Relaxed surfaces of Ti5In3 (P63/mcm)

Miller indices refer to the conventional cell with roughly a = 8.1 Å, c = 5.5 Å. A slab's termination, or an adsorbate's site, needn't be the most stable one. Unless it was free, the lattice is the bulk crystal's, which may come from another functional.

A (10-10) slab (24 In and 40 Ti atoms, net moment 2.5 μB), relaxed in r2SCAN with the first 24 atoms held:
64
Lattice="8.099 0 0 0 10.8811 0 0 0 27.2979" pbc="T T F"
Ti 4.955 1.354 11.71
Ti 3.128 4.08 11.739
Ti 4.955 6.806 11.71
Ti 3.147 9.521 11.705
Ti 0 2.722 12.48
Ti 0 5.438 12.48
Ti 0 8.201 12.48
Ti 0 10.841 12.48
In 2.438 1.344 12.934
In 5.657 4.08 12.926
In 2.438 6.817 12.934
In 5.654 9.521 12.92
In 6.487 1.344 14.364
In 1.607 4.08 14.372
In 6.487 6.817 14.364
In 1.604 9.521 14.378
Ti 4.049 2.722 14.818
Ti 4.049 5.438 14.818
Ti 4.049 8.201 14.818
Ti 4.049 10.841 14.818
Ti 0.905 1.354 15.588
Ti 7.177 4.08 15.559
Ti 0.905 6.806 15.588
Ti 7.197 9.521 15.593
In 6.084 2.526 7.516
In 2.065 5.23 7.505
In 6.071 7.937 7.526
In 2.059 10.702 7.5
Ti 0.891 2.437 7.798
Ti 7.261 5.16 7.798
Ti 0.915 7.862 7.778
Ti 7.23 10.598 7.791
Ti 4.548 0.665 9.046
Ti 3.589 3.363 9.063
Ti 4.509 6.103 9.092
Ti 3.594 8.852 9.066
In 7.252 1.302 10.09
In 0.859 4.038 10.079
In 7.256 6.756 10.09
In 0.853 9.47 10.061
Ti 2.053 1.244 10.198
Ti 6.055 3.976 10.184
Ti 2.073 6.696 10.196
Ti 6.035 9.395 10.177
Ti 6.122 1.465 17.102
Ti 2.005 4.185 17.114
Ti 6.103 6.917 17.1
Ti 1.985 9.647 17.121
In 3.207 1.405 17.208
In 4.908 4.123 17.219
In 3.202 6.859 17.208
In 4.903 9.572 17.237
Ti 0.46 2.058 18.206
Ti 7.639 4.798 18.235
Ti 7.643 10.19 18.232
Ti 0.498 7.496 18.252
Ti 4.965 0.299 19.52
Ti 3.212 3.001 19.5
Ti 4.941 5.724 19.5
Ti 3.18 8.444 19.507
In 2.021 0.224 19.772
In 6.114 2.931 19.793
In 2.035 5.634 19.781
In 6.108 8.34 19.798

A (0001) slab (12 In and 20 Ti atoms, net moment 0.7 μB), relaxed in r2SCAN with the first 14 atoms held:
32
Lattice="8.099 0 0 -4.0495 7.0139 0 0 0 25.5811" pbc="T T F"
In 3.224 0 11.374
Ti 6.288 0 11.384
Ti 0.905 1.568 11.384
In -1.612 2.792 11.374
In 2.438 4.222 11.374
Ti -3.144 5.446 11.384
Ti 4.049 2.338 12.752
Ti 0 4.676 12.752
Ti 1.843 0 14.11
In 4.884 0 14.11
Ti -0.922 1.597 14.11
In 1.607 2.784 14.11
In -2.442 4.23 14.11
Ti 3.128 5.417 14.11
Ti 4.049 2.338 7.373
In 1.516 2.897 8.472
In -2.299 4.252 8.472
In 0.782 6.879 8.472
Ti 1.734 0.075 8.999
Ti 7.167 1.464 8.999
Ti 3.247 5.475 8.999
Ti 4.049 2.338 9.869
Ti 0 4.676 9.956
Ti 4.049 2.338 15.543
Ti 0 4.676 15.596
Ti 0.823 1.555 16.521
Ti -3.115 5.524 16.521
Ti 2.291 6.95 16.521
In 3.267 0.121 16.988
In 6.36 2.769 16.988
In 2.521 4.124 16.988
Ti 0 4.676 18.07

A (10-11) slab (36 In and 60 Ti atoms, net moment 6.8 μB), relaxed in r2SCAN with the first 36 atoms held:
96
Lattice="8.099 0 0 0 17.7533 0 0 0 27.5966" pbc="T T F"
Ti 1.805 5.835 11.649
In 4.891 5.835 11.649
In 0.835 14.712 11.649
Ti 5.893 14.712 11.649
Ti 4.049 3.179 12.039
Ti 0 12.032 12.009
In 2.438 0.842 12.1
In 6.487 9.699 12.074
Ti 7.197 4.601 12.607
Ti 3.128 13.451 12.627
Ti 0.905 8.739 12.833
Ti 4.955 17.622 12.842
In 1.604 3.64 13.352
Ti 4.049 10.185 13.442
In 5.657 12.512 13.355
Ti 0 1.332 13.472
In 3.224 7.493 13.785
Ti 6.288 7.499 13.794
Ti 2.239 16.383 13.803
In 7.273 16.389 13.811
Ti 4.049 4.797 14.125
In 5.654 2.489 14.245
In 1.607 11.37 14.242
Ti 0 13.697 14.155
Ti 0.905 6.26 14.755
Ti 4.955 15.144 14.764
Ti 3.147 1.528 14.99
Ti 7.177 10.432 14.969
In 6.487 5.287 15.497
In 2.438 14.183 15.522
Ti 0 2.95 15.558
Ti 4.049 11.85 15.588
In 0.841 0.293 15.948
Ti 5.854 0.293 15.948
Ti 1.843 9.17 15.948
In 4.884 9.17 15.948
In 6.98 4.519 7.036
In 4.465 3.112 7.218
Ti 4.055 0.301 7.543
Ti 1.397 2.833 7.735
Ti 7.515 7.295 7.99
In 2.686 15.439 7.965
Ti 6.858 1.652 8.489
In 1.423 0.186 8.804
Ti 5.076 6.484 8.831
Ti 3.097 10.232 8.806
In 5.812 9.371 8.892
Ti 7.997 15.363 9.142
In 7.258 12.566 9.236
Ti 0.276 5.055 9.422
In 1.933 7.544 9.361
Ti 4.711 13.974 9.369
In 3.069 4.357 9.501
Ti 5.925 3.983 9.739
Ti 2.04 13.035 9.657
In 5.589 16.883 9.702
Ti 3.956 1.525 9.775
Ti 0.33 9.905 9.89
Ti 0.944 2.704 10.549
Ti 4.905 11.631 10.655
Ti 7.319 7.182 10.779
Ti 3.194 15.944 10.972
Ti 3.996 8.576 11.061
Ti 8.089 17.319 11.172
In 6.43 1.841 11.324
In 2.395 10.866 11.406
In 2.401 4.133 16.19
In 6.455 13.092 16.279
Ti 4.075 6.389 16.543
Ti 0.021 15.401 16.452
Ti 7.265 7.847 16.73
Ti 3.106 16.8 16.716
Ti 4.906 3.249 16.906
Ti 0.925 12.194 17.022
In 5.53 15.963 17.67
Ti 0.237 4.821 17.774
Ti 2.073 1.948 17.927
Ti 6.189 10.887 17.905
Ti 4.087 13.502 17.861
In 1.83 7.211 17.989
Ti 4.627 0.964 18.335
In 7.266 2.16 18.261
Ti 0.451 9.732 18.276
In 3.166 10.778 18.287
Ti 7.998 17.084 18.51
In 5.723 5.354 18.735
Ti 4.77 8.152 18.657
Ti 3.017 4.717 18.818
In 1.609 14.629 18.845
Ti 6.955 13.992 18.918
Ti 7.448 7.376 19.42
Ti 0.268 11.974 19.692
In 2.537 17.319 19.698
Ti 4.337 14.978 20.013
In 5.216 12.257 20.329
In 6.638 9.738 20.604

A (11-20) slab (36 In and 60 Ti atoms, net moment 8.4 μB), relaxed in r2SCAN with the first 32 atoms held:
96
Lattice="10.8811 0 0 0 14.0278 0 0 0 26.4534" pbc="T T F"
Ti 1.354 7.014 11.399
Ti 6.806 7.014 11.399
In 1.344 4.222 11.598
In 6.817 4.222 11.598
In 1.344 9.806 11.598
In 6.817 9.806 11.598
Ti 4.08 5.417 12.289
Ti 9.521 5.451 12.308
Ti 4.08 8.61 12.289
Ti 9.521 8.577 12.308
In 1.344 0 12.385
In 6.817 0 12.385
Ti 2.722 2.338 13.21
Ti 5.438 2.338 13.21
Ti 8.201 2.338 13.21
Ti 10.841 2.338 13.21
Ti 2.722 11.69 13.21
Ti 5.438 11.69 13.21
Ti 8.201 11.69 13.21
Ti 10.841 11.69 13.21
In 4.08 0 14.045
In 9.521 0 14.052
Ti 1.354 5.446 14.116
Ti 6.806 5.446 14.116
Ti 1.354 8.582 14.116
Ti 6.806 8.582 14.116
In 4.08 4.23 14.818
In 9.521 4.236 14.815
In 4.08 9.798 14.818
In 9.521 9.792 14.815
Ti 9.521 7.014 15.015
Ti 4.08 7.014 15.054
In 1.466 2.615 7.368
In 6.695 2.615 7.368
In 1.466 11.412 7.368
In 6.695 11.412 7.368
Ti 9.521 1.803 8.244
Ti 9.521 12.225 8.244
Ti 0.891 0 8.255
Ti 7.269 0 8.255
In 1.315 7.014 8.286
In 6.846 7.014 8.286
Ti 4.08 1.437 8.421
Ti 4.08 12.59 8.421
Ti 0.045 4.494 8.992
Ti 8.116 4.494 8.992
Ti 0.045 9.534 8.992
Ti 8.116 9.534 8.992
Ti 2.663 4.575 9.06
Ti 5.498 4.575 9.06
Ti 2.663 9.453 9.06
Ti 5.498 9.453 9.06
In 4.08 7.014 9.869
In 9.521 7.014 9.857
Ti 1.357 1.74 10.149
Ti 6.803 1.74 10.149
Ti 1.357 12.288 10.149
Ti 6.803 12.288 10.149
Ti 9.521 0 10.473
In 4.08 2.837 10.813
In 9.521 2.84 10.815
In 4.08 11.191 10.813
In 9.521 11.188 10.815
Ti 4.08 0 10.992
Ti 1.344 0 15.594
Ti 6.817 0 15.594
In 1.335 2.845 15.605
In 6.826 2.845 15.605
In 1.335 11.182 15.605
In 6.826 11.182 15.605
Ti 9.521 1.748 16.266
Ti 4.08 1.808 16.264
Ti 4.08 12.22 16.264
Ti 9.521 12.28 16.266
In 1.326 7.014 16.559
In 6.834 7.014 16.559
Ti 2.768 4.547 17.372
Ti 5.392 4.547 17.372
Ti 8.276 4.563 17.383
Ti 10.766 4.563 17.383
Ti 2.768 9.48 17.372
Ti 5.392 9.48 17.372
Ti 8.276 9.465 17.383
Ti 10.766 9.465 17.383
Ti 1.354 1.495 18.044
Ti 6.807 1.495 18.044
Ti 1.354 12.533 18.044
Ti 6.807 12.533 18.044
In 4.08 7.014 18.133
Ti 4.08 0 18.2
Ti 9.521 0 18.215
In 9.521 7.014 18.213
In 4.08 2.673 19.063
In 9.521 2.658 19.073
In 4.08 11.355 19.063
In 9.521 11.369 19.073
